Relaxed surfaces of MgZnSe2 (P-4m2)

Miller indices refer to the conventional cell with roughly a = 4.1 Å, c = 5.8 Å. A slab's termination, or an adsorbate's site, needn't be the most stable one. Unless it was free, the lattice is the bulk crystal's, which may come from another functional.

A (112) slab (5 Mg, 10 Se and 5 Zn atoms), relaxed in r2SCAN:
20
Lattice="5.793 0 0 0 8.2235 0 0 0 22.6476" pbc="T T F"
Se 4.408 2.042 7.046
Se 4.253 6.283 7.111
Mg 5.535 4.196 7.617
Zn 5.462 0.02 7.707
Mg 3.005 2.099 9.174
Zn 3.025 6.212 9.216
Se 1.548 8.211 9.22
Se 1.565 4.217 9.338
Mg 0.103 0.062 11.324
Zn 0.088 4.174 11.324
Se 4.416 6.18 11.29
Se 4.416 2.167 11.357
Se 1.565 4.131 13.31
Se 1.548 0.137 13.427
Zn 3.025 2.136 13.432
Mg 3.005 6.249 13.474
Zn 5.462 0.104 14.94
Mg 5.535 4.151 15.031
Se 4.253 2.065 15.536
Se 4.408 6.305 15.601

A (112) slab with CO added as an adsorbate (1 C, 10 Mg, 1 O, 20 Se and 10 Zn atoms), relaxed in r2SCAN with the first 24 atoms held:
42
Lattice="5.793 8.2235 0 -5.793 8.2235 0 0 0 22.6476" pbc="T T F"
Se -1.385 2.042 5.796
Se -1.385 10.266 5.796
Se -1.54 6.283 5.861
Se 4.253 6.283 5.861
Mg -0.258 4.196 6.367
Mg -0.258 12.42 6.367
Zn -0.331 8.244 6.457
Zn 5.462 8.244 6.457
Mg -2.788 10.322 7.924
Mg 3.005 10.322 7.924
Zn -2.768 6.212 7.966
Zn 3.025 6.212 7.966
Se -4.245 8.211 7.97
Se 1.548 8.211 7.97
Se 1.565 4.217 8.088
Se 1.565 12.44 8.088
Se -1.377 6.18 10.04
Se -1.377 14.404 10.04
Se -1.377 2.167 10.107
Zn 0.088 4.174 10.074
Mg -5.69 8.286 10.074
Mg 0.103 8.286 10.074
Se -1.377 10.391 10.107
Zn 0.088 12.397 10.074
Se 1.556 4.132 12.05
Se 1.566 12.358 12.059
Mg -2.764 6.234 12.236
Mg 2.988 6.252 12.208
Se -4.245 8.345 12.184
Se 1.545 8.375 12.184
Zn -2.787 10.362 12.17
Zn 3.039 10.374 12.188
Zn -0.337 8.333 13.695
Zn 5.449 8.331 13.685
Mg -0.272 12.38 13.757
Mg -0.118 4.15 13.941
Se 4.387 6.303 14.346
Se -1.554 10.299 14.283
Se 4.268 10.302 14.287
Se -1.367 6.306 14.364
C 1.247 4.132 15.848
O 1.796 4.159 16.826
